Relaxed surfaces of PbO2 (P-1)

Miller indices refer to the conventional cell with roughly a = 14.2 Å, b = 3.3 Å, c = 18.1 Å, alpha = 85.2°, beta = 113.0°, gamma = 88.8°. A slab's termination, or an adsorbate's site, needn't be the most stable one. Unless it was free, the lattice is the bulk crystal's, which may come from another functional.

A (001) slab (68 O and 34 Pb atoms), relaxed in r2SCAN with the first 52 atoms held:
102
Lattice="3.3458 0 0 0.5718 28.4254 0 0 0 30.9641" pbc="T T F"
O 2.631 0.296 11.499
O 2.917 14.509 11.499
O 1.019 5.267 12.372
O 0.981 12.075 12.441
O 1.305 19.48 12.372
O 1.267 26.287 12.441
O 1.017 8.914 13.272
O 1.303 23.126 13.272
O 0.932 1.867 13.381
O 1.218 16.08 13.381
Pb 0.974 5.284 14.524
O 2.661 6.685 14.509
O 2.78 13.739 14.55
Pb 1.26 19.497 14.524
O 2.947 20.898 14.509
O 3.066 27.952 14.55
Pb 1.085 12.373 14.616
Pb 1.371 26.586 14.616
Pb 2.585 1.738 14.746
O 2.634 3.929 14.739
Pb 2.698 8.826 14.688
O 2.737 10.997 14.727
Pb 2.871 15.951 14.746
O 2.92 18.142 14.739
Pb 2.984 23.039 14.688
O 3.023 25.209 14.727
O 1.03 8.787 16.033
O 1.316 23 16.033
O 0.895 1.606 16.105
O 1.181 15.818 16.105
O 0.948 5.44 16.729
O 1.233 19.653 16.729
O 1.099 12.471 16.801
O 1.385 26.684 16.801
O 2.554 3.117 18.095
Pb 2.603 5.308 18.088
O 2.738 10.262 18.107
Pb 2.777 12.432 18.146
O 2.84 17.329 18.095
Pb 2.889 19.52 18.088
O 3.024 24.474 18.107
Pb 3.063 26.645 18.146
Pb 1.044 8.885 18.218
Pb 1.33 23.098 18.218
O 2.528 0.361 18.325
Pb 0.869 1.762 18.31
O 2.695 7.519 18.284
O 2.814 14.573 18.325
Pb 1.155 15.974 18.31
O 2.981 21.732 18.284
O 0.911 5.179 19.453
O 1.197 19.392 19.453
O 2.509 27.757 7.039
Pb 0.746 28.337 8.14
Pb 3.346 14.254 8.206
O 1.425 1.217 9.085
O 1.605 15.388 9.093
O 1.042 5.318 9.646
O 1.333 19.547 9.646
O 0.834 12.631 9.676
O 1.139 26.802 9.679
O 2.635 10.202 10.734
O 2.926 24.43 10.758
Pb 2.71 5.236 10.899
O 2.683 7.546 10.9
Pb 3 19.443 10.899
O 2.971 21.768 10.894
O 2.707 3.02 11.038
O 3.003 17.234 11.021
Pb 2.598 12.401 11.099
Pb 2.891 26.619 11.102
Pb 1.01 1.697 11.195
Pb 0.99 8.86 11.166
Pb 1.307 15.909 11.205
Pb 1.281 23.075 11.162
O 1.103 12.364 19.552
O 1.388 26.522 19.576
O 1.024 8.995 20.384
O 1.291 23.448 20.421
O 0.859 1.795 20.463
O 1.158 16.132 20.463
O 2.897 20.989 21.134
Pb 0.923 5.314 21.576
Pb 1.208 19.653 21.606
Pb 1.093 12.495 21.659
Pb 2.958 23.037 21.713
Pb 1.369 26.559 21.685
O 2.624 6.643 21.752
Pb 2.524 1.745 21.945
Pb 2.685 8.92 21.855
O 2.792 13.834 21.889
Pb 2.834 16.101 21.948
O 3.057 27.869 21.92
O 2.566 3.995 21.964
O 2.738 11.176 22.019
O 2.869 18.389 22.043
O 3.013 25.2 22.21
O 1.008 8.804 23.107
O 0.848 1.651 23.192
O 1.162 16.065 23.195
O 1.26 22.351 23.273
O 1.247 21.041 23.531

A (100) slab (34 O and 17 Pb atoms), relaxed in r2SCAN:
51
Lattice="3.3458 0 0 -1.5571 18.0298 0 0 0 29.6008" pbc="T T F"
O -0.856 13.084 7.11
O 0.852 8.075 7.896
Pb 0.824 12.062 7.887
O -0.835 10.725 8.404
Pb 2.525 8.592 9.032
O 0.797 13.025 9.877
O 2.498 6.558 10.061
O 0.852 9.112 10.426
O 2.395 3.985 10.743
Pb 0.777 5.361 10.73
O 0.479 1.26 10.834
Pb -0.911 13.211 11.269
Pb 2.199 1.97 11.84
O -0.833 11.229 11.956
O 0.731 14.074 12.319
Pb 0.857 9.857 12.387
O 0.893 6.112 12.734
O 0.752 3.035 12.996
O 2.54 8.638 12.984
O 1.819 0.417 13.458
Pb 2.584 6.734 13.997
O -1.114 15.934 14.065
O 0.866 10.686 14.398
Pb 0.648 14.621 14.53
O -0.932 13.207 14.597
Pb 0 0 14.8
O 2.72 4.823 15.004
Pb 1.141 3.409 15.071
O 0.922 7.344 15.203
O 2.903 2.096 15.536
Pb -0.796 11.296 15.604
O -0.03 17.613 16.142
O -0.751 9.392 16.617
O 1.036 14.995 16.605
O 0.896 11.918 16.867
Pb 0.932 8.173 17.214
O 1.058 3.955 17.282
O 2.622 6.801 17.645
Pb -0.41 16.059 17.76
Pb 2.7 4.818 18.332
O 1.31 16.769 18.767
Pb 1.011 12.669 18.871
O -0.606 14.044 18.858
O 0.937 8.918 19.175
O -0.71 11.472 19.539
O 0.992 5.005 19.724
Pb -0.737 9.437 20.569
O 2.624 7.305 21.197
Pb 0.964 5.968 21.714
O 0.937 9.954 21.705
O 2.644 4.946 22.491

A (001) slab (34 O and 17 Pb atoms), relaxed in r2SCAN with the first 25 atoms held:
51
Lattice="3.3458 0 0 0.2859 14.2127 0 0 0 30.4076" pbc="T T F"
O 2.631 0.296 11.499
O 1.019 5.267 12.372
O 0.981 12.075 12.441
O 1.017 8.914 13.272
O 0.932 1.867 13.381
Pb 0.974 5.284 14.524
O 2.661 6.685 14.509
O 2.78 13.739 14.55
Pb 1.085 12.373 14.616
Pb 2.585 1.738 14.746
O 2.634 3.929 14.739
Pb 2.698 8.826 14.688
O 2.737 10.997 14.727
O 1.03 8.787 16.033
O 0.895 1.606 16.105
O 0.948 5.44 16.729
O 1.099 12.471 16.801
O 2.554 3.117 18.095
Pb 2.603 5.308 18.088
O 2.738 10.262 18.107
Pb 2.777 12.432 18.146
Pb 1.044 8.885 18.218
O 2.528 0.361 18.325
Pb 0.869 1.762 18.31
O 2.695 7.519 18.284
O 2.224 13.539 7.046
Pb 0.462 14.124 8.139
O 1.422 1.218 9.087
O 1.044 5.324 9.649
O 0.852 12.588 9.681
O 2.64 10.215 10.755
Pb 2.711 5.236 10.9
O 2.684 7.554 10.897
O 2.706 3.022 11.038
Pb 2.605 12.408 11.103
Pb 1.009 1.696 11.196
Pb 0.994 8.865 11.164
O 0.931 5.221 19.484
O 1.103 12.354 19.547
O 1.029 9.008 20.383
O 0.869 1.88 20.456
Pb 0.938 5.33 21.599
Pb 1.091 12.439 21.655
O 2.637 6.662 21.762
Pb 2.54 1.794 21.945
Pb 2.693 8.9 21.857
O 2.788 13.775 21.865
O 2.583 4.037 22.001
O 2.74 11.142 22.034
O 1.017 8.812 23.11
O 0.867 1.751 23.192

A (10-1) slab (34 O and 17 Pb atoms), relaxed in r2SCAN:
51
Lattice="3.3458 0 0 1.5028 17.9819 0 0 0 31.1169" pbc="T T F"
O 0.621 5.456 7.682
Pb 2.294 5.989 8.805
O 2.303 8.284 8.782
Pb 3.997 9.018 9.997
O 4.027 12.975 9.972
O 0.617 6.638 10.197
O 2.344 10.373 10.447
O 2.288 4.348 10.549
Pb 2.361 12.509 11.129
Pb 0.624 5.066 11.74
O 2.279 14.784 11.942
O 4.04 8.568 12.114
O 4.056 12.361 12.621
O 2.309 6 12.783
Pb 3.851 15.653 12.947
Pb 2.372 8.099 13.419
O 0.591 3.628 13.485
O 1.956 17.028 13.524
O 2.425 10.199 13.932
Pb 4.116 11.411 14.548
O 0.705 7.708 14.703
O 1.869 1.248 14.844
O 4.19 14.727 14.845
Pb 2.282 3.485 14.865
O 2.465 12.525 15.391
Pb 0 0 15.558
O 2.384 5.457 15.726
O 0.659 3.255 16.272
Pb 2.566 14.497 16.251
O 2.98 16.734 16.273
O 4.144 10.274 16.414
Pb 0.733 6.571 16.569
O 2.423 7.783 17.185
O 2.893 0.954 17.593
O 4.258 14.354 17.632
Pb 2.477 9.883 17.698
Pb 0.997 2.329 18.17
O 2.539 11.982 18.334
O 0.793 5.621 18.496
O 0.808 9.414 19.003
O 2.569 3.198 19.175
Pb 4.225 12.916 19.377
Pb 2.488 5.473 19.988
O 2.56 13.634 20.568
O 2.504 7.609 20.67
O 4.231 11.344 20.92
O 0.822 5.007 21.145
Pb 0.852 8.964 21.12
O 2.545 9.698 22.335
Pb 2.555 11.993 22.312
O 4.227 12.526 23.435

A (10-1) slab (68 O and 34 Pb atoms), relaxed in r2SCAN:
102
Lattice="3.3458 0 0 1.5028 17.9819 0 0 0 44.1932" pbc="T T F"
O 0.637 5.499 7.848
O 2.318 8.355 8.839
Pb 2.309 6.074 8.945
Pb 4.009 9.104 10.056
O 4.02 12.993 10.066
O 0.633 6.777 10.329
O 2.351 10.442 10.503
O 2.304 4.502 10.724
Pb 2.356 12.563 11.238
Pb 0.639 5.238 11.906
O 2.258 14.869 11.867
O 4.055 8.774 12.212
O 4.06 12.408 12.73
Pb 3.83 15.784 12.83
O 2.325 6.211 12.917
O 1.932 17.192 13.336
Pb 2.391 8.301 13.5
O 0.613 3.902 13.679
O 2.438 10.344 14.159
O 1.874 1.474 14.701
Pb 4.13 11.571 14.726
O 4.19 14.833 14.7
O 0.728 7.942 14.811
Pb 2.318 3.704 15.066
Pb 3.358 0.209 15.342
O 2.479 12.672 15.558
O 2.425 5.696 15.944
O 2.99 16.929 16.029
Pb 2.574 14.742 16.148
O 0.703 3.325 16.408
Pb 0.774 6.89 16.681
O 4.161 10.553 16.708
O 2.832 0.967 17.445
O 2.464 8.058 17.402
O 4.266 14.567 17.472
Pb 2.497 10.204 18.008
Pb 1.05 2.12 18.24
O 0.857 5.743 18.542
O 2.544 12.203 18.862
O 2.639 3.216 19.088
O 0.836 9.691 19.328
Pb 4.252 13.53 19.5
Pb 2.548 5.291 19.825
O 0.988 0.897 20.118
O 2.59 14.645 20.099
O 2.541 7.345 20.576
O 0.892 4.81 21.102
Pb 0.865 8.575 21.149
Pb 2.623 0.661 21.502
O 4.21 12.512 21.581
O 2.533 9.795 21.872
O 2.602 2.619 22.322
O 2.427 17.883 22.612
Pb 2.511 11.752 22.691
Pb 0.923 3.838 23.044
O 0.896 7.603 23.091
O 2.593 5.068 23.617
O 4.147 11.516 24.076
O 4.047 15.75 24.094
Pb 2.587 7.122 24.368
Pb 2.386 16.865 24.693
O 0.953 2.722 24.865
O 2.495 9.197 25.106
O 2.59 0.21 25.331
O 0.932 6.67 25.651
Pb 4.084 10.293 25.953
Pb 2.638 2.209 26.185
O 2.303 11.446 26.748
O 2.371 15.828 26.722
O 2.671 4.355 26.791
O 0.974 1.86 27.485
Pb 1.014 5.523 27.512
O 1.086 9.088 27.785
Pb 4.063 15.653 28.045
O 2.709 6.717 28.249
O 3.647 13.466 28.164
O 4.159 17.723 28.636
Pb 1.776 12.204 28.851
Pb 2.816 8.709 29.127
O 1.061 4.471 29.382
Pb 1.005 0.842 29.467
O 3.26 10.939 29.493
O 2.447 15.562 29.494
O 2.697 2.069 30.034
O 1.176 8.511 30.514
Pb 2.744 4.112 30.693
O 1.359 13.203 30.857
O 2.81 6.202 31.276
Pb 2.807 14.611 31.363
O 1.074 0.005 31.463
O 1.08 3.639 31.981
Pb 1.15 7.175 32.287
O 4.379 15.527 32.326
Pb 4.282 17.832 32.956
O 2.831 7.911 33.47
O 2.783 1.971 33.69
O 1.156 5.636 33.864
Pb 1.126 3.309 34.137
O 2.618 17.402 34.127
Pb 2.825 6.339 35.248
O 2.817 4.058 35.354
O 1.152 6.914 36.346

A (211) slab (136 O and 68 Pb atoms), relaxed in r2SCAN with the first 76 atoms held:
204
Lattice="15.5895 0 0 -5.799 17.1652 0 0 0 26.474" pbc="T T F"
O 10.338 8.016 11.141
O 2.471 8.091 11.138
Pb 7.307 13.831 11.093
Pb -0.619 13.846 11.238
Pb 3.391 14.121 11.219
O -0.082 6.432 11.305
O 7.751 6.381 11.336
O 13.355 4.206 11.443
Pb -4.575 13.875 11.404
O 8.038 15.928 11.5
O 10.96 2.398 11.698
O 5.758 4.063 11.702
Pb -1.272 10.042 11.743
Pb 6.519 9.995 11.694
Pb 10.421 10.108 11.775
Pb 2.624 10.206 11.764
O 2.988 2.552 11.932
O 5.428 13.8 12.075
Pb 5.792 6.146 12.242
Pb -2.005 6.244 12.232
Pb 9.687 6.31 12.263
Pb 1.897 6.357 12.313
O 2.658 12.289 12.305
O -2.544 13.954 12.309
O 0.378 0.424 12.507
Pb 12.991 2.477 12.603
O 10.651 12.146 12.564
O 8.497 9.92 12.702
O 0.665 9.971 12.671
Pb 5.025 2.231 12.788
Pb 9.035 2.506 12.769
Pb 1.109 2.521 12.914
O -1.922 8.336 12.866
O 5.945 8.261 12.869
O 2.648 14.938 12.992
O 7.852 12.978 13.09
O 3.875 6.098 13.222
O 11.65 6.1 13.168
O 10.079 14.805 13.247
O -0.094 13.54 13.275
O 9.083 4.531 13.384
O 1.319 4.615 13.488
O 5.722 10.924 13.459
Pb 8.416 16.352 13.473
O -2.042 11.008 13.563
O 12.552 0.734 13.699
O 7.135 1.999 13.672
O 3.166 9.441 13.725
O 10.98 9.439 13.779
O -0.811 2.561 13.857
O 4.393 0.601 13.955
Pb 5.932 13.018 14.033
O 8.963 7.203 14.081
O 1.096 7.278 14.078
O -1.457 5.619 14.244
Pb -1.994 13.033 14.178
Pb 2.016 13.308 14.159
O 6.376 5.568 14.276
Pb 9.64 13.062 14.344
O 11.98 3.393 14.383
O 6.663 15.115 14.44
O 9.585 1.585 14.638
O 4.383 3.25 14.642
Pb 5.144 9.182 14.634
Pb -2.647 9.229 14.683
Pb 9.046 9.295 14.715
Pb 1.249 9.393 14.704
O 1.613 1.739 14.872
O 4.053 12.987 15.015
Pb 4.417 5.333 15.182
Pb 12.209 5.431 15.172
Pb 8.313 5.497 15.203
O 1.283 11.476 15.245
O -3.919 13.141 15.249
Pb 0.522 5.544 15.253
O 8.793 16.776 15.446
Pb 1.016 0.229 7.115
O -4.875 14.869 7.203
O 6.489 6.334 7.303
O 6.02 5.17 7.356
O 3.916 3.931 7.547
O 8.876 12.385 7.465
O 4.234 5.174 7.612
O 0.869 12.47 7.691
O -2.82 16.662 7.69
O 6.021 11.104 7.773
O 8.502 2.102 7.946
O 7.311 2.692 7.871
O 9.515 2.992 7.885
O -1.857 11.289 7.885
O 4.192 8.681 8.143
O 11.918 8.787 8.118
Pb 4.887 14.358 8.076
Pb 8.983 14.366 8.241
O 9.178 7.083 8.343
O 1.341 7.378 8.283
Pb 0.898 14.563 8.252
O -0.321 4.884 8.589
Pb -3.15 14.896 8.616
O 9.144 16.591 8.572
O 12.327 3.422 8.699
Pb 7.903 11.08 8.739
O 4.137 3.222 8.847
Pb 4.226 10.711 8.836
Pb 0.103 10.972 8.821
Pb -3.594 10.821 8.852
O 6.957 14.332 8.99
O 1.073 1.61 9.128
Pb -0.411 6.978 9.284
Pb 7.345 7.163 9.332
Pb 3.243 7.269 9.32
Pb 11.079 7.308 9.273
O 4.014 12.762 9.319
O -1.13 14.627 9.323
O -3.663 13.042 9.531
Pb 14.252 3.463 9.644
O 2.128 10.487 9.634
O 9.967 10.603 9.632
O 4.027 15.416 9.75
Pb 10.613 3.397 9.835
O -0.623 9.178 9.796
O 7.336 9.219 9.812
Pb 6.451 2.999 9.954
Pb 2.252 3.258 9.986
O 13.14 6.752 10.032
O 5.332 6.707 10.143
O 9.246 13.605 10.232
O 2.628 5.412 10.376
O 10.493 5.443 10.394
O 1.281 14.22 10.392
O -4.25 15.699 10.359
Pb 15.493 0.108 10.471
O 7.077 11.748 10.575
O 13.873 1.637 10.667
O 8.556 2.946 10.69
O -0.633 11.796 10.701
O 4.574 10.071 10.849
O -3.223 10.246 10.896
O 5.698 1.374 10.989
O 0.467 3.457 11.07
O 9.329 11.262 15.426
Pb 11.629 1.663 15.587
O 7.091 8.98 15.554
O -0.715 9.177 15.592
Pb 3.698 1.541 15.667
Pb 7.663 1.633 15.698
O 4.416 7.456 15.723
Pb -0.31 1.699 15.846
O 12.368 7.48 15.785
O 10.238 5.361 16.035
O 6.445 12.045 15.995
O 1.282 14.158 15.975
O 2.503 5.21 16.118
O 8.673 13.831 16.209
O 7.688 3.698 16.258
O -1.445 12.644 16.302
O -0.089 3.834 16.398
O 5.723 1.177 16.496
Pb 6.923 15.361 16.541
O 12.154 10.018 16.578
O 4.406 10.067 16.576
O 5.357 17.051 16.617
O 13.401 1.858 16.832
O 9.494 8.695 16.848
O 1.63 8.962 16.943
Pb 4.557 12.4 17.014
O -0.106 6.396 17.141
Pb -3.467 12.118 17.138
Pb 0.829 12.448 17.051
O 7.665 6.314 17.161
Pb 8.384 12.006 17.227
O 12.61 4.91 17.251
O 4.983 4.956 17.299
O 10.691 2.557 17.424
O 8.125 0.868 17.609
O 3.29 2.214 17.575
Pb 11.576 8.201 17.628
Pb 3.841 8.298 17.608
Pb -0.32 8.476 17.567
Pb 7.463 8.541 17.618
O 5.56 14.123 17.673
O 0.266 1.205 17.888
Pb 10.616 4.694 18.02
O 2.746 12.187 18.016
Pb 3.063 4.836 18.135
Pb 7.055 4.526 18.162
O 10.336 12.12 18.164
Pb -0.925 4.624 18.262
O 7.755 16.041 18.267
O 7.544 10.545 18.392
Pb 10.154 0.651 18.459
O -0.122 11.107 18.542
O 5.732 8.055 18.616
O -2.016 8.236 18.638
Pb 6.085 0.988 18.66
Pb 13.832 0.882 18.822
O 10.8 6.748 18.826
O 2.901 6.877 18.762
O -2.343 11.397 19.001
Pb 1.928 1.692 19.204
O 6.14 3.077 19.238
O 1.637 3.918 19.226
O 8.953 4.323 19.159
O -1.11 11.787 19.295

A (-213) slab (136 O and 68 Pb atoms), relaxed in r2SCAN with the first 71 atoms held:
204
Lattice="15.833 0 0 5.6624 17.1332 0 0 0 26.019" pbc="T T F"
O 15.501 4.635 11.038
Pb 12.188 11.913 11.015
O 7.637 4.641 11.059
Pb 8.861 8.04 11.317
O 9.601 2.105 11.375
O 1.336 2.18 11.363
Pb 16.807 8.092 11.35
Pb 12.859 8.159 11.377
Pb 4.913 8.253 11.38
O 12.365 0.562 11.476
O 10.135 11.351 11.507
Pb 10.086 14.791 11.634
O 4.374 1.097 11.761
O 17.977 11.886 11.792
Pb 9.596 4.195 11.888
Pb 1.65 4.29 11.891
Pb 13.535 4.357 11.917
O 4.908 10.343 11.893
O 13.173 10.269 11.905
Pb 5.648 4.408 11.951
O 6.872 7.808 12.209
O 14.841 7.814 12.23
Pb 2.321 0.535 12.253
Pb 14.276 0.567 12.409
O 9.724 6.349 12.372
O 17.577 6.408 12.43
Pb 10.316 0.279 12.481
Pb 6.38 0.57 12.604
O 4.868 12.99 12.584
O 7.667 11.568 12.71
O 11.705 15.473 12.697
O 11.597 3.948 12.75
O 3.623 3.987 12.762
O 14.348 2.612 12.956
O 6.51 2.71 13.009
O 15.613 11.706 13.01
O 12.77 12.813 13.013
O 9.473 8.958 13.159
O 17.469 9.056 13.213
O 8.876 15.988 13.155
O 6.033 17.095 13.158
O 4.386 7.72 13.418
O 12.361 7.681 13.406
O 8.316 0.1 13.458
O 9.941 13.328 13.471
Pb 9.603 11.098 13.564
O 16.778 15.811 13.584
O 14.239 5.26 13.738
Pb 5.667 11.389 13.687
O 6.259 5.319 13.796
Pb 17.541 11.101 13.759
O 16.975 3.854 13.938
Pb 13.663 11.133 13.915
O 9.111 3.86 13.959
Pb 10.335 7.26 14.217
O 11.075 1.324 14.275
O 2.81 1.399 14.263
Pb 2.449 7.311 14.251
Pb 14.334 7.378 14.277
Pb 6.388 7.473 14.28
O 11.609 10.571 14.407
O 19.502 16.915 14.376
Pb 11.56 14.01 14.534
O 5.849 0.317 14.661
O 19.451 11.106 14.692
Pb 11.07 3.415 14.788
Pb 3.124 3.509 14.792
Pb 15.009 3.576 14.818
O 14.647 9.488 14.805
O 6.383 9.563 14.793
Pb 7.123 3.628 14.852
O 14.434 10.255 7.149
O 6.664 10.742 7.089
O 12.723 13.384 7.264
O 7 1.595 7.443
O 9.59 14.608 7.429
O 13.827 0.594 7.517
O 17.307 9.192 7.478
O 9.419 9.311 7.508
O 15.06 0.355 7.561
O 5.774 2.013 7.739
O 3.423 6.708 7.785
O 11.243 6.832 7.823
Pb 18.276 12.373 7.763
Pb 7.001 12.638 7.796
O 6.74 14.661 7.82
O 6.272 5.31 8.015
O 14.159 5.536 8.004
O 8.004 2.327 8.13
Pb 14.025 12.033 8.114
O 16.01 2.988 8.244
Pb 10.804 13.137 8.199
Pb 3.309 8.746 8.441
Pb 15.422 8.891 8.405
Pb 7.456 9.171 8.413
O 2.855 0.831 8.509
Pb 11.224 8.894 8.486
O 10.849 1.33 8.571
O 8.917 12.068 8.617
O 16.205 12.272 8.705
O 11.865 11.174 8.832
Pb 12.214 5.384 8.912
O 19.344 10.806 8.901
Pb 8.361 15.696 8.851
Pb 15.913 4.992 8.983
Pb 8.017 5.181 9.032
Pb 4.274 5.296 9.023
O 5.463 8.561 9.141
O 13.323 8.594 9.247
Pb 0.838 1.404 9.364
O 16.158 7.168 9.438
O 8.251 7.289 9.376
Pb 12.692 1.405 9.508
O 19.047 13.399 9.5
Pb 8.976 1.049 9.639
Pb 4.821 1.238 9.641
O 9.984 4.669 9.621
O 2.133 4.763 9.77
O 6.259 12.183 9.758
O 12.813 3.537 9.935
O 10.143 16.177 9.92
O 4.817 3.502 10.064
O 14.101 12.47 10.229
O 11.36 13.663 10.203
O 14.7 1.052 10.335
O 8.011 9.808 10.342
O 16.007 9.804 10.31
O 7.065 16.705 10.369
O 6.864 0.901 10.475
O 2.941 8.324 10.508
O 10.868 8.488 10.545
O 8.419 14.088 10.609
Pb 8.167 11.933 10.711
Pb 4.233 12.113 10.746
O 15.249 16.524 10.704
Pb 16.089 11.882 10.834
O 4.923 6.132 10.869
O 12.733 6.07 10.868
O 8.363 7.061 15.077
O 16.332 7.061 15.092
Pb 9.447 16.906 15.187
O 3.247 5.596 15.258
O 11.123 5.554 15.256
Pb 5.602 16.93 15.29
O 13.357 14.72 15.407
Pb 17.436 16.683 15.389
Pb 13.468 16.926 15.459
O 5.133 3.215 15.6
O 13.045 3.344 15.649
O 9.091 10.84 15.604
O 6.313 12.086 15.631
O 14.816 12.054 15.558
O 15.792 1.86 15.824
O 8 1.918 15.854
O 10.405 15.212 16.024
O 7.523 16.393 16.044
O 17.265 10.735 16.062
O 3.141 8.105 16.2
O 11.127 8.172 16.155
O 11.801 12.641 16.327
O 15.404 16.633 16.33
O 5.896 6.929 16.449
O 13.884 6.9 16.393
Pb 11.002 10.433 16.526
Pb 3.423 10.17 16.58
Pb 7.059 10.416 16.629
O 15.686 4.461 16.742
O 7.751 4.534 16.761
Pb 15.269 10.218 16.795
O 18.089 15.313 16.774
O 2.691 3.147 16.892
O 10.553 3.195 17.007
Pb 13.751 13.187 17.006
Pb 15.963 6.623 17.149
O 12.412 0.847 17.233
Pb 3.851 6.206 17.2
Pb 11.686 6.322 17.162
Pb 7.974 6.757 17.156
O 4.296 0.621 17.268
O 20.987 16.374 17.291
O 12.87 16.641 17.526
Pb 4.779 2.74 17.644
Pb 8.544 2.721 17.74
Pb 16.437 2.699 17.74
Pb 12.708 2.902 17.718
O 7.947 8.88 17.663
O 5.048 10.245 17.738
O 15.904 8.62 17.909
O 13.947 11.304 18.032
O 17.744 6.137 18.125
O 9.742 6.313 18.139
Pb 10.892 15.932 18.115
O 8.773 11.699 18.279
Pb 7.159 16.312 18.276
Pb 14.829 16.404 18.336
O 4.765 4.763 18.373
O 12.618 4.945 18.377
Pb 19.044 16.372 18.387
O 6.629 2.35 18.619
O 9.831 11.1 18.574
O 14.629 14.369 18.566
O 14.509 2.438 18.668
O 1.498 1.258 18.846
O 9.446 1.156 19.045
